Relaxed point defects in La4Ga2O9 (P21/c)

Each is one defect in a periodic cell, named by the atoms that it adds and removes. Nearby atoms may have rearranged, and its site needn't be the most stable one. Unless it was free, the lattice is the bulk crystal's, which may come from another functional.

Nb in place of one Ga atom (Ga15La32NbO72, charge +2), relaxed in HSE06:
120
Lattice="-4.1064 0 -10.9514 7.985 -11.2124 0.0027 -7.985 -11.2124 -0.0027" pbc="T T T"
O -8.791 -14.223 -10.721
O -0.807 -14.2 -10.697
O -5.369 -14.276 -10.528
O -5.358 -3.036 -10.523
La -3.038 -1.38 -10.157
La -3.063 -12.599 -10.131
La -7.115 -12.6 -10.018
La 0.868 -12.623 -9.998
O -5.031 -11.322 -9.865
O 2.918 -11.321 -9.903
O -5.101 -19.584 -9.769
O -9.102 -11.194 -9.819
Ga -3.346 -18.916 -9.686
O -1.122 -11.189 -9.731
O -5.071 -8.396 -9.66
Ga -3.34 -7.695 -9.64
Ga -6.822 -7.744 -9.534
Ga 1.163 -7.71 -9.514
O -3.161 -17.22 -8.988
O -6.994 -6 -9.007
O -3.179 -5.99 -8.989
O -6.997 -17.223 -8.853
La -1.042 -15.834 -8.855
La -1.074 -4.602 -8.85
La -5.102 -15.68 -8.584
La -5.11 -4.484 -8.595
O -2.876 -14.329 -8.389
O -2.879 -3.119 -8.391
O -2.834 -19.961 -8.248
O -7.355 -14.345 -8.202
O 0.636 -14.348 -8.194
O -2.727 -8.74 -8.246
La 2.947 -10.126 -7.952
O 0.734 -8.756 -8.038
O -7.279 -8.727 -8.025
La -5.039 -10.112 -7.814
La -9.103 -10.234 -7.611
O 1.023 -11.612 -7.45
O 4.813 -11.603 -7.469
La -1.095 -10.251 -7.518
O -6.978 -11.606 -7.429
O -3.144 -11.599 -7.38
Ga -3.321 -13.346 -6.874
Ga -3.33 -2.118 -6.89
Ga -6.814 -13.314 -6.768
Ga 1.183 -13.309 -6.762
O -5.067 -13.992 -6.737
O 2.92 -13.995 -6.729
O -5.078 -16.921 -6.561
O -1.036 -16.782 -6.629
O -5.086 -5.709 -6.569
O -1.069 -5.532 -6.627
La -2.971 -18.14 -6.482
La -3.049 -6.973 -6.41
La 0.826 -6.873 -6.386
La -7.064 -6.958 -6.296
O -4.745 -8.67 -5.887
O 3.166 -8.605 -5.948
O -1.471 -19.858 -5.701
O -1.245 -8.519 -5.71
O -2.758 -13.825 -5.214
O -2.738 -2.555 -5.225
O -7.297 -13.764 -5.065
O 0.667 -13.747 -5.068
La -5.005 -15.46 -4.672
La 2.971 -15.431 -4.667
La -1.075 -15.417 -4.565
La -1.095 -4.185 -4.569
O 0.98 -16.697 -4.379
O 0.949 -5.549 -4.363
O -3.06 -16.852 -4.329
Nb 2.715 -9.18 -4.25
O -7.04 -8.444 -4.274
O -3.068 -5.602 -4.334
Ga -5.288 -9.105 -4.199
Ga -0.805 -20.273 -4.067
O 2.804 -11.006 -4.055
Ga -0.879 -9.048 -4.03
O 0.991 -8.511 -4.042
O -0.98 -10.795 -3.557
O -8.953 -10.788 -3.463
O -5.103 -10.809 -3.534
La -3.023 -12.182 -3.354
La 5.013 -12.226 -3.316
La 0.851 -12.4 -3.098
La -7.026 -12.32 -3.14
O -4.816 -13.699 -2.922
O 3.139 -13.658 -2.897
O 3.605 -8.396 -2.852
O -4.767 -8.056 -2.768
O -1.283 -13.662 -2.717
O -1.32 -2.461 -2.711
O -1.189 -19.257 -2.551
O -1.236 -8.036 -2.549
La 1.011 -17.939 -2.365
La 0.861 -6.569 -2.254
La -2.958 -17.723 -2.108
La -3.103 -6.557 -2.11
O 2.886 -5.24 -1.964
O -0.957 -16.405 -1.939
O 2.881 -16.402 -1.936
O -0.982 -5.183 -1.901
Ga -5.255 -14.697 -1.426
Ga 2.718 -14.665 -1.401
Ga -0.779 -14.707 -1.273
Ga -0.779 -3.467 -1.268
O 0.979 -2.857 -1.287
O 0.966 -14.038 -1.231
O -2.96 -11.22 -1.146
O 4.926 -11.178 -1.134
O -7.015 -11.114 -1.114
O 1.041 -11.054 -1.133
La -1.015 -21.076 -0.872
La -4.96 -9.811 -0.928
La -1.041 -9.832 -0.786
La 3.021 -9.767 -0.623
O 1.273 -19.357 -0.424
O 1.242 -8.081 -0.421
O -3.272 -8.207 -0.252
O 4.585 -8.025 -0.21

Nb in place of one Ga atom (Ga15La32NbO72, charge +1, atomic moments summing to 0.8 μB), relaxed in HSE06:
120
Lattice="-4.1064 0 -10.9514 7.985 -11.2124 0.0027 -7.985 -11.2124 -0.0027" pbc="T T T"
O -8.774 -14.208 -10.71
O -0.809 -14.22 -10.701
O -5.351 -14.262 -10.538
O -5.352 -3.056 -10.532
La -3.039 -1.377 -10.157
La -3.068 -12.605 -10.143
La -7.11 -12.593 -10.021
La 0.862 -12.628 -10.01
O -5.036 -11.319 -9.857
O 2.919 -11.335 -9.903
O -9.095 -11.188 -9.824
O -1.134 -11.203 -9.755
O -5.09 -19.598 -9.738
Ga -3.341 -18.923 -9.679
O -5.097 -8.396 -9.643
Ga -3.362 -7.704 -9.626
Ga -6.841 -7.746 -9.529
Ga 1.164 -7.724 -9.537
O -3.166 -17.221 -9
O -7.005 -6.003 -9.005
O -3.18 -6 -8.977
O -6.993 -17.216 -8.938
La -1.05 -15.846 -8.843
La -1.068 -4.611 -8.843
La -5.105 -15.687 -8.599
La -5.115 -4.491 -8.597
O -2.874 -14.333 -8.39
O -2.878 -3.124 -8.396
O -2.812 -19.962 -8.247
O -7.349 -14.351 -8.204
O 0.634 -14.361 -8.191
O -2.778 -8.753 -8.225
O 0.689 -8.746 -8.068
O -7.297 -8.729 -8.024
La 2.932 -10.129 -7.933
La -5.041 -10.108 -7.811
La -9.102 -10.243 -7.611
O 4.814 -11.608 -7.461
La -1.107 -10.249 -7.542
O -6.981 -11.609 -7.444
O -3.154 -11.599 -7.38
O 1.015 -11.621 -7.443
Ga -3.317 -13.347 -6.879
Ga -3.324 -2.127 -6.893
Ga -6.81 -13.312 -6.775
Ga 1.18 -13.321 -6.764
O -5.064 -13.988 -6.749
O 2.922 -13.998 -6.732
O -5.079 -16.914 -6.577
O -1.056 -16.799 -6.624
O -5.097 -5.714 -6.57
O -1.061 -5.553 -6.631
La -3.009 -18.179 -6.453
La -3.046 -6.985 -6.407
La 0.855 -6.905 -6.359
La -7.081 -6.976 -6.283
O 3.067 -8.633 -6.03
O -4.799 -8.654 -5.892
O -1.416 -19.846 -5.721
O -1.329 -8.565 -5.722
O -2.744 -13.817 -5.22
O -2.728 -2.57 -5.233
O 0.685 -13.753 -5.062
O -7.286 -13.739 -5.069
La -5.007 -15.439 -4.68
La 2.975 -15.446 -4.67
La -1.079 -15.423 -4.555
La -1.072 -4.196 -4.56
O 0.974 -16.702 -4.374
O 0.974 -5.465 -4.374
O -3.07 -16.86 -4.337
O -3.062 -5.613 -4.333
Ga -5.288 -9.097 -4.191
Nb 2.724 -9.109 -4.228
O -7.041 -8.434 -4.224
O 0.951 -8.292 -4.208
Ga -0.805 -20.285 -4.069
Ga -0.808 -9.035 -4.056
O 3.001 -10.901 -3.73
O -0.91 -10.79 -3.574
O -8.934 -10.804 -3.488
O -5.089 -10.802 -3.535
La -2.985 -12.16 -3.361
La 5.04 -12.238 -3.312
La 0.913 -12.365 -3.111
La -7.015 -12.319 -3.131
O -4.793 -13.674 -2.919
O 3.157 -13.693 -2.907
O -4.75 -8.056 -2.763
O -1.274 -13.65 -2.725
O -1.271 -2.482 -2.714
O -1.246 -19.28 -2.569
O 3.128 -8.126 -2.634
O -1.217 -8.069 -2.545
La 1.002 -17.933 -2.358
La 0.961 -6.647 -2.298
La -3.023 -17.761 -2.124
La -3.064 -6.567 -2.118
O -0.974 -16.405 -1.951
O 2.883 -16.427 -1.935
O -0.947 -5.21 -1.911
O 2.912 -5.204 -1.944
Ga -5.233 -14.67 -1.42
Ga 2.721 -14.688 -1.406
Ga -0.775 -14.705 -1.289
O 0.976 -14.044 -1.256
Ga -0.745 -3.503 -1.271
O 1 -2.838 -1.266
O -2.952 -11.214 -1.153
O 4.961 -11.204 -1.117
O -7.01 -11.102 -1.109
O 1.009 -11.083 -1.117
La -1.032 -21.067 -0.852
La -4.955 -9.81 -0.938
La -1.025 -9.818 -0.783
La 3.01 -9.788 -0.716
O 1.262 -19.357 -0.426
O 1.205 -8.132 -0.385
O -3.282 -8.203 -0.25
O 4.658 -8.121 -0.244

Nb in place of one Ga atom (Ga15La32NbO72), loosely relaxed in HSE06:
120
Lattice="-4.1064 0 -10.9514 7.985 -11.2124 0.0027 -7.985 -11.2124 -0.0027" pbc="T T T"
O -8.801 -14.253 -10.72
O -0.816 -14.223 -10.687
O -5.363 -14.27 -10.529
O -5.352 -3.054 -10.523
La -3.132 -12.63 -10.11
La -3.074 -1.384 -10.136
La -7.147 -12.613 -10.013
La 0.863 -12.633 -9.977
O -5.124 -19.58 -9.752
O -5.112 -11.331 -9.83
O 2.92 -11.324 -9.834
O -9.123 -11.202 -9.811
O -1.161 -11.235 -9.752
O -5.064 -8.384 -9.697
Ga -3.325 -7.707 -9.662
Ga -3.369 -18.919 -9.637
Ga -6.813 -7.731 -9.558
Ga 1.109 -7.734 -9.602
O -7 -5.987 -9.059
O -7.022 -17.24 -8.951
O -3.191 -17.213 -8.982
O -3.176 -6.002 -9.001
La -1.07 -15.863 -8.811
La -1.082 -4.632 -8.832
La -5.121 -15.71 -8.574
La -5.115 -4.5 -8.575
O -2.897 -14.348 -8.36
O -2.881 -3.119 -8.372
O -2.874 -19.964 -8.191
O 0.622 -14.371 -8.159
O -7.378 -14.348 -8.188
O -2.779 -8.747 -8.231
O 0.635 -8.773 -8.142
O -7.264 -8.733 -8.072
La 2.909 -10.089 -7.859
La -5.064 -10.093 -7.825
La -9.1 -10.218 -7.607
La -1.118 -10.251 -7.54
O -7.015 -11.599 -7.411
O -3.18 -11.596 -7.413
O 0.984 -11.62 -7.428
O 4.814 -11.589 -7.43
Ga -3.341 -13.333 -6.87
Ga -3.333 -2.111 -6.875
Ga -6.836 -13.306 -6.762
O -5.087 -13.96 -6.73
O 2.913 -13.984 -6.724
Ga 1.17 -13.314 -6.744
O -5.105 -16.855 -6.565
O -1.059 -16.798 -6.608
O -5.08 -5.715 -6.564
O -1.091 -5.555 -6.628
La -3.048 -6.986 -6.399
La -3.032 -18.21 -6.346
La 0.884 -6.961 -6.338
La -7.12 -7.026 -6.238
O 2.91 -8.41 -6.078
O -4.812 -8.673 -5.876
O -1.198 -19.752 -5.815
O -1.262 -8.561 -5.713
O -2.741 -13.762 -5.216
O -2.753 -2.539 -5.208
O -7.317 -13.744 -5.055
O 0.692 -13.717 -5.032
La -5.044 -15.437 -4.672
La 2.969 -15.443 -4.657
La -1.076 -15.39 -4.559
La -1.11 -4.184 -4.571
O -3.065 -16.755 -4.367
O 0.971 -16.689 -4.366
O 0.921 -5.504 -4.395
O -3.067 -5.618 -4.341
Ga -5.341 -9.101 -4.177
Nb 2.97 -9.083 -4.236
O -7.077 -8.431 -4.18
O 1.058 -8.46 -4.097
Ga -0.968 -20.216 -4.046
O -3.217 -19.773 -3.954
Ga -0.735 -9.059 -4.046
O -0.987 -21.974 -3.477
O -5.13 -10.806 -3.516
O -0.956 -10.792 -3.517
La -3.022 -12.168 -3.352
La 4.988 -12.146 -3.292
La -7.063 -12.298 -3.126
O 2.836 -10.657 -3.145
La 0.883 -12.337 -3.049
O -4.823 -13.683 -2.912
O 3.13 -13.638 -2.904
O -4.757 -8.063 -2.756
O -1.299 -13.638 -2.704
O -1.334 -2.427 -2.698
O -1.211 -8.055 -2.564
O -1.063 -19.243 -2.433
La -2.996 -17.874 -2.295
La 1.008 -17.947 -2.344
La 0.91 -6.662 -2.35
La -3.073 -6.568 -2.13
O -1.032 -16.409 -1.986
O 2.921 -16.388 -1.966
O -0.968 -5.18 -1.952
O 2.886 -5.246 -2.011
Ga -5.262 -14.717 -1.433
Ga 2.723 -14.662 -1.403
Ga -0.81 -14.726 -1.288
Ga -0.78 -3.475 -1.283
O 0.976 -2.849 -1.286
O 0.954 -14.078 -1.247
O -2.995 -11.233 -1.139
O 4.984 -11.243 -1.065
O -7.036 -11.116 -1.089
O 0.906 -11.134 -1.016
La -4.98 -9.813 -0.921
La -1.043 -21.075 -0.819
La -1.087 -9.844 -0.79
La 2.962 -9.896 -0.708
O 1.319 -19.346 -0.356
O 1.292 -8.116 -0.423
O -3.259 -8.223 -0.271
O 4.599 -8.146 -0.326

Nb in place of one Ga atom (Ga15La32NbO72, charge -1, atomic moments summing to 0.8 μB), loosely relaxed in HSE06:
120
Lattice="-4.1064 0 -10.9514 7.985 -11.2124 0.0027 -7.985 -11.2124 -0.0027" pbc="T T T"
O -8.804 -14.214 -10.713
O -0.792 -14.231 -10.725
O -5.367 -14.273 -10.531
O -5.332 -3.07 -10.531
La -3.047 -1.375 -10.166
La -3.078 -12.597 -10.125
La -7.124 -12.599 -10.018
La 0.882 -12.624 -10.036
O 2.93 -11.328 -9.912
O -5.081 -19.579 -9.764
O -5.068 -11.324 -9.835
O -9.092 -11.198 -9.805
O -1.125 -11.217 -9.772
Ga -3.331 -18.922 -9.695
O -5.066 -8.393 -9.619
Ga -3.33 -7.713 -9.637
Ga 1.16 -7.732 -9.558
Ga -6.81 -7.734 -9.53
O -6.989 -5.956 -9.18
O -6.994 -17.209 -9.001
O -3.157 -17.222 -9.003
O -3.16 -6.003 -8.999
La -1.031 -15.848 -8.855
La -1.065 -4.632 -8.819
La -5.114 -15.701 -8.589
La -5.113 -4.516 -8.58
O -2.874 -14.353 -8.387
O -2.879 -3.132 -8.395
O -2.801 -19.964 -8.262
O 0.64 -14.359 -8.198
O -7.364 -14.346 -8.193
O -2.735 -8.748 -8.233
O 0.722 -8.749 -8.069
O -7.275 -8.714 -8.033
La 2.949 -10.107 -7.95
La -5.031 -10.105 -7.806
La -9.087 -10.216 -7.576
La -1.086 -10.247 -7.572
O 1.033 -11.615 -7.466
O 4.819 -11.611 -7.456
O -6.981 -11.601 -7.414
O -3.138 -11.612 -7.432
Ga -3.317 -13.348 -6.892
Ga -3.324 -2.134 -6.895
O -5.067 -13.974 -6.752
Ga -6.817 -13.312 -6.766
Ga 1.183 -13.313 -6.775
O 2.919 -14.004 -6.722
O -5.078 -16.907 -6.574
O -1.045 -16.772 -6.635
O -5.078 -5.752 -6.566
O -1.044 -5.579 -6.62
La -2.966 -18.158 -6.464
La -3.022 -7.011 -6.388
La 0.893 -6.986 -6.284
La -7.141 -7.089 -6.142
O 3.121 -8.587 -6.027
O -4.68 -8.746 -5.887
O -1.25 -19.759 -5.766
O -1.272 -8.59 -5.724
O -2.747 -13.773 -5.227
O -2.723 -2.575 -5.241
O -7.297 -13.742 -5.063
O 0.646 -13.69 -5.08
La 2.98 -15.473 -4.665
La -5.014 -15.428 -4.665
La -1.083 -15.392 -4.558
La -1.078 -4.198 -4.54
O -3.073 -16.804 -4.35
O 0.951 -16.628 -4.368
O 0.977 -5.495 -4.386
O -3.048 -5.626 -4.329
Ga -5.249 -9.082 -4.176
Nb 3.11 -9.073 -4.186
O 1.071 -8.436 -4.216
O -6.892 -8.279 -4.188
Ga -1.909 -20.368 -4.074
Ga -0.69 -9.058 -4.06
O -5.107 -10.812 -3.538
O -0.936 -10.795 -3.538
O -1.014 -21.983 -3.433
La -3.006 -12.151 -3.362
O 2.832 -10.81 -3.356
La 4.974 -12.179 -3.328
La -7.095 -12.231 -3.167
La 0.902 -12.349 -3.084
O -4.798 -13.662 -2.932
O 3.118 -13.706 -2.935
O -1.299 -13.652 -2.712
O -4.579 -8.134 -2.733
O -1.333 -2.47 -2.716
O -1.261 -19.266 -2.573
O -1.163 -8.067 -2.56
O 3.128 -8.01 -2.595
La 0.956 -18.002 -2.419
La 0.988 -6.711 -2.345
La -3.013 -17.756 -2.126
La -3.037 -6.574 -2.097
O 2.905 -16.442 -1.963
O 2.887 -5.176 -1.97
O -0.977 -16.402 -1.949
O -0.926 -5.194 -1.946
Ga 2.714 -14.709 -1.426
Ga -5.264 -14.648 -1.437
Ga -0.78 -14.709 -1.284
Ga -0.754 -3.486 -1.292
O 0.979 -2.788 -1.302
O 0.972 -14.06 -1.232
O -2.967 -11.238 -1.144
O 4.97 -11.235 -1.109
O -7.002 -11.096 -1.117
O 0.94 -11.121 -1.052
La -1.031 -21.058 -0.93
La -4.947 -9.812 -0.94
La -1.046 -9.82 -0.783
La 2.984 -9.833 -0.803
O 1.301 -19.35 -0.431
O 1.203 -8.163 -0.396
O -3.219 -8.253 -0.246
O 4.634 -8.162 -0.246

Nb in place of one Ga atom (Ga15La32NbO72, charge -2), relaxed in HSE06:
120
Lattice="-4.1064 0 -10.9514 7.985 -11.2124 0.0027 -7.985 -11.2124 -0.0027" pbc="T T T"
O -8.799 -14.226 -10.714
O -0.796 -14.237 -10.723
O -5.367 -14.283 -10.53
O -5.339 -3.072 -10.534
La -3.045 -1.363 -10.153
La -3.087 -12.6 -10.124
La -7.132 -12.601 -10.019
La 0.879 -12.62 -10.044
O 2.927 -11.331 -9.905
O -5.083 -11.329 -9.831
O -9.085 -11.191 -9.798
O -1.131 -11.227 -9.773
O -5.072 -19.581 -9.748
Ga -3.325 -18.918 -9.685
O -5.075 -8.392 -9.607
Ga -3.337 -7.716 -9.64
Ga 1.165 -7.735 -9.572
Ga -6.819 -7.736 -9.525
O -6.996 -5.958 -9.177
O -6.985 -17.213 -9.008
O -3.163 -17.209 -9.023
O -3.159 -6.005 -9.008
La -1.039 -15.858 -8.845
La -1.056 -4.646 -8.826
La -5.107 -15.717 -8.59
La -5.115 -4.522 -8.589
O -2.872 -14.357 -8.38
O -2.881 -3.156 -8.4
O -2.79 -19.957 -8.253
O 0.635 -14.36 -8.194
O -7.367 -14.348 -8.188
O -2.737 -8.745 -8.234
O 0.718 -8.749 -8.081
O -7.285 -8.713 -8.028
La 2.954 -10.103 -7.947
La -5.042 -10.107 -7.807
La -9.095 -10.213 -7.552
La -1.085 -10.247 -7.581
O -3.147 -11.609 -7.452
O 1.037 -11.612 -7.471
O 4.824 -11.636 -7.532
O -6.989 -11.599 -7.406
Ga -3.318 -13.34 -6.895
Ga -3.318 -2.138 -6.909
O -5.067 -13.97 -6.755
Ga -6.817 -13.31 -6.765
Ga 1.186 -13.308 -6.78
O 2.922 -14.002 -6.737
O -5.083 -16.904 -6.569
O -1.044 -16.777 -6.63
O -5.078 -5.756 -6.574
O -1.047 -5.588 -6.626
La -2.977 -18.17 -6.397
La -3.017 -7.015 -6.383
La 0.911 -7.007 -6.263
O 3.1 -8.587 -6.052
La -7.153 -7.085 -6.136
O -4.673 -8.755 -5.888
O -1.238 -19.768 -5.763
O -1.28 -8.605 -5.723
O -2.722 -2.565 -5.253
O -2.727 -13.729 -5.232
O -7.294 -13.74 -5.062
O 0.664 -13.668 -5.078
La 2.979 -15.469 -4.669
La -5.029 -15.413 -4.661
La -1.071 -15.365 -4.554
La -1.08 -4.19 -4.536
O -3.061 -16.713 -4.376
O 0.955 -16.616 -4.368
O 0.968 -5.485 -4.39
O -3.049 -5.619 -4.33
Ga -5.244 -9.082 -4.175
Nb 3.217 -9.057 -4.2
O 1.074 -8.427 -4.226
O -6.873 -8.256 -4.188
Ga -1.962 -20.374 -4.083
Ga -0.669 -9.06 -4.06
O -5.115 -10.811 -3.536
O -0.93 -10.792 -3.522
O -0.991 -21.978 -3.377
La -3.005 -12.145 -3.356
La 4.942 -12.12 -3.335
O 2.834 -10.817 -3.273
La -7.114 -12.224 -3.153
La 0.931 -12.323 -3.077
O -4.794 -13.661 -2.925
O 3.116 -13.723 -2.942
O -1.306 -13.648 -2.705
O -4.559 -8.147 -2.732
O -1.327 -2.463 -2.727
O -1.168 -8.07 -2.56
O 3.092 -8.032 -2.562
O -1.221 -19.278 -2.548
La 0.937 -17.999 -2.414
La 0.994 -6.729 -2.361
La -3.028 -17.829 -2.231
La -3.033 -6.575 -2.094
O -0.981 -16.402 -1.974
O 2.903 -16.449 -1.953
O 2.881 -5.179 -1.998
O -0.934 -5.19 -1.947
Ga -5.265 -14.66 -1.439
Ga 2.71 -14.714 -1.425
Ga -0.785 -14.717 -1.288
Ga -0.758 -3.479 -1.3
O 0.98 -2.791 -1.291
O 0.969 -14.064 -1.232
O -2.972 -11.237 -1.136
O 4.972 -11.239 -1.097
O -6.992 -11.096 -1.097
O 0.92 -11.127 -1.034
La -1.037 -21.06 -0.937
La -4.949 -9.811 -0.935
La -1.05 -9.817 -0.783
La 2.976 -9.838 -0.841
O 1.315 -19.342 -0.42
O 1.18 -8.175 -0.395
O 4.652 -8.185 -0.256
O -3.224 -8.252 -0.24

Nb in place of one Ga atom (Ga15La32NbO72, charge -3, atomic moments summing to 0.8 μB), relaxed in HSE06:
120
Lattice="-4.1064 0 -10.9514 7.985 -11.2124 0.0027 -7.985 -11.2124 -0.0027" pbc="T T T"
O -8.827 -14.228 -10.698
O -0.836 -14.232 -10.676
O -5.403 -14.318 -10.529
O -5.274 -3.055 -10.546
La -3.036 -1.41 -10.179
La -3.048 -12.611 -10.121
La 0.922 -12.623 -10.068
La -7.115 -12.617 -10.022
O 3.037 -11.31 -10.004
O -5.094 -19.551 -9.791
O -5.075 -11.345 -9.843
O -9.088 -11.22 -9.803
O -1.156 -11.206 -9.81
Ga -3.332 -18.919 -9.708
O -5.056 -8.405 -9.631
Ga -3.318 -7.718 -9.628
Ga 1.146 -7.701 -9.557
Ga -6.799 -7.744 -9.545
O -6.983 -5.971 -9.198
O -7.012 -17.175 -9.007
O -3.171 -17.223 -9.021
O -3.136 -6.017 -8.97
La -1 -15.837 -8.846
La -1.103 -4.622 -8.793
La -5.111 -15.707 -8.592
La -5.187 -4.431 -8.502
O -2.878 -14.376 -8.374
O -2.77 -19.955 -8.289
O 0.71 -14.375 -8.314
O -2.965 -3.121 -8.343
O -7.383 -14.342 -8.191
O -2.74 -8.781 -8.234
O -7.282 -8.76 -8.078
O 0.714 -8.684 -8.05
La 2.949 -10.111 -8.015
O 1.102 -11.532 -7.925
La -5.01 -10.12 -7.828
La -1.038 -10.295 -7.601
La -9.098 -10.24 -7.59
O -6.978 -11.606 -7.414
O -3.144 -11.631 -7.412
O 4.8 -11.6 -7.433
Ga -3.278 -13.373 -6.869
Ga -3.488 -2.108 -6.853
O -5.063 -13.982 -6.769
Ga -6.806 -13.317 -6.771
Ga 0.78 -13.143 -6.768
O -5.073 -16.92 -6.578
O -1.03 -16.808 -6.644
O 2.73 -13.874 -6.625
O -5.074 -5.739 -6.557
O -1.045 -5.569 -6.619
La -2.948 -18.16 -6.473
La -3.033 -7.002 -6.382
La 0.89 -6.982 -6.276
O 3.129 -8.603 -6.051
La -7.116 -7.177 -6.133
O -4.724 -8.727 -5.903
O -1.253 -19.79 -5.782
O -1.279 -8.615 -5.718
O -2.826 -13.868 -5.182
O -2.774 -2.591 -5.242
O -7.306 -13.741 -5.076
La -4.971 -15.44 -4.671
La 2.88 -15.424 -4.623
La -0.985 -15.405 -4.55
La -1.1 -4.205 -4.542
O 0.927 -16.88 -4.398
O 0.976 -5.494 -4.38
O -3.085 -16.862 -4.346
O 0.959 -14.245 -4.287
O -2.984 -5.685 -4.308
Ga -5.245 -9.121 -4.183
Nb 3.13 -9.083 -4.21
O -6.926 -8.43 -4.164
O 1.076 -8.444 -4.226
Ga -1.9 -20.391 -4.084
Ga -0.69 -9.065 -4.055
O -5.066 -10.849 -3.567
O -0.947 -10.775 -3.451
O -0.986 -21.992 -3.436
La -2.987 -12.178 -3.365
O 2.853 -10.813 -3.375
La 4.988 -12.18 -3.337
La -7.073 -12.25 -3.187
La 0.93 -12.377 -3.094
O -4.798 -13.677 -2.929
O 3.291 -13.683 -2.776
O -1.372 -13.665 -2.656
O -4.577 -8.157 -2.748
O -1.292 -2.467 -2.733
O -1.277 -19.276 -2.585
O -1.142 -8.058 -2.554
O 3.137 -8.01 -2.617
La 0.954 -18.062 -2.437
La 0.995 -6.716 -2.355
La -3.005 -17.757 -2.129
La -3.035 -6.576 -2.113
O 2.902 -5.188 -1.96
O 2.879 -16.461 -1.936
O -0.954 -16.43 -1.938
O -0.923 -5.198 -1.947
Ga -5.253 -14.662 -1.437
Ga 2.706 -14.724 -1.386
Ga -0.768 -14.729 -1.282
Ga -0.736 -3.491 -1.304
O 0.996 -2.803 -1.322
O 0.967 -14.061 -1.174
O -6.948 -11.119 -1.155
O -2.976 -11.254 -1.127
O 5.005 -11.169 -1.13
La -0.977 -21.071 -0.961
O 0.956 -11.114 -1.033
La -4.927 -9.832 -0.939
La -1.034 -9.842 -0.803
La 2.995 -9.827 -0.816
O 1.299 -19.4 -0.429
O 1.214 -8.148 -0.397
O -3.215 -8.267 -0.259
O 4.591 -8.112 -0.234

Nb in place of one Ga atom (Ga15La32NbO72, charge -4), loosely relaxed in HSE06:
120
Lattice="-4.1064 0 -10.9514 7.985 -11.2124 0.0027 -7.985 -11.2124 -0.0027" pbc="T T T"
O -0.809 -14.292 -10.685
O -8.803 -14.231 -10.703
O -5.366 -14.3 -10.537
O -5.315 -3.104 -10.511
La -3.084 -12.634 -10.158
La -3.012 -1.388 -10.154
La 0.906 -12.615 -10.052
La -7.112 -12.613 -10.02
O 3.065 -11.329 -10.026
O -5.081 -19.551 -9.763
O -5.08 -11.342 -9.841
O -9.051 -11.199 -9.802
O -1.229 -11.25 -9.842
Ga -3.322 -18.904 -9.688
O -5.074 -8.395 -9.628
Ga -3.335 -7.714 -9.626
Ga 1.152 -7.69 -9.59
Ga -6.807 -7.719 -9.524
O -6.99 -17.139 -9.121
O -6.985 -5.951 -9.12
O -3.168 -17.198 -9.027
O -3.159 -6.013 -8.965
La -0.993 -15.801 -8.759
La -1.082 -4.642 -8.804
La -5.104 -15.719 -8.593
La -5.179 -4.412 -8.465
O -2.887 -14.36 -8.375
O -2.923 -3.153 -8.357
O -2.746 -19.935 -8.274
O -7.374 -14.34 -8.185
O -2.756 -8.771 -8.231
O 0.605 -14.293 -8.056
O 1.058 -11.39 -8.131
O -7.28 -8.746 -8.06
O 0.668 -8.601 -8.058
La 2.939 -10.118 -8.024
La -4.999 -10.108 -7.827
O 4.831 -11.629 -7.577
La -1.012 -10.295 -7.641
La -9.097 -10.23 -7.568
O -6.971 -11.603 -7.401
O -3.147 -11.613 -7.418
Ga -3.291 -13.349 -6.878
Ga -3.387 -2.102 -6.877
O -5.056 -13.976 -6.752
Ga -6.804 -13.313 -6.763
O -5.094 -16.922 -6.58
O -1.049 -16.834 -6.591
O 2.844 -13.881 -6.648
O -1.04 -5.587 -6.626
Ga 0.976 -13.026 -6.548
O -5.086 -5.745 -6.54
La -2.978 -18.192 -6.409
La -3.021 -7.01 -6.386
La 0.899 -7.028 -6.234
O 3.094 -8.616 -6.063
La -7.135 -7.176 -6.126
O -4.711 -8.731 -5.903
O -1.241 -19.805 -5.766
O -1.296 -8.626 -5.715
O -2.646 -2.505 -5.271
O -2.734 -13.809 -5.217
O -7.273 -13.757 -5.061
La -5.02 -15.429 -4.671
La 2.845 -15.451 -4.631
O 0.885 -14.163 -4.633
La -1.034 -15.452 -4.503
La -1.101 -4.193 -4.536
O 0.93 -16.852 -4.364
O -3.109 -16.781 -4.363
O 0.966 -5.48 -4.362
O -3.002 -5.657 -4.323
Ga -5.233 -9.13 -4.186
Nb 3.206 -9.101 -4.219
O -6.901 -8.41 -4.168
O 1.058 -8.442 -4.219
Ga -1.966 -20.41 -4.089
Ga -0.686 -9.081 -4.059
O -5.067 -10.865 -3.588
O -0.967 -22.002 -3.368
La -2.985 -12.183 -3.365
O -0.964 -10.776 -3.42
La 4.96 -12.142 -3.333
La 0.939 -12.358 -3.165
La -7.092 -12.251 -3.162
O 2.86 -10.833 -3.241
O -4.787 -13.696 -2.916
O 3.22 -13.724 -2.855
O -1.346 -13.671 -2.677
O -4.558 -8.179 -2.748
O -1.309 -2.487 -2.711
O -1.234 -19.294 -2.569
O -1.168 -8.067 -2.559
O 3.08 -8.05 -2.584
La 0.941 -18.082 -2.418
La 0.988 -6.744 -2.352
La -3.046 -17.862 -2.216
La -3.036 -6.574 -2.121
O 2.879 -16.474 -1.972
O -0.974 -16.431 -1.975
O -0.942 -5.211 -1.924
O 2.881 -5.21 -1.949
Ga -5.26 -14.684 -1.427
Ga 2.719 -14.742 -1.401
Ga -0.769 -14.742 -1.293
Ga -0.751 -3.504 -1.279
O 0.987 -2.819 -1.294
O 0.977 -14.09 -1.236
O -2.977 -11.255 -1.129
O 4.999 -11.207 -1.108
O -6.913 -11.115 -1.147
O 0.904 -11.149 -1.067
La -0.995 -21.087 -0.96
La 2.969 -9.864 -0.852
La -4.922 -9.823 -0.928
La -1.032 -9.848 -0.817
O 1.317 -19.385 -0.409
O 1.185 -8.173 -0.388
O 4.63 -8.182 -0.259
O -3.24 -8.217 -0.239
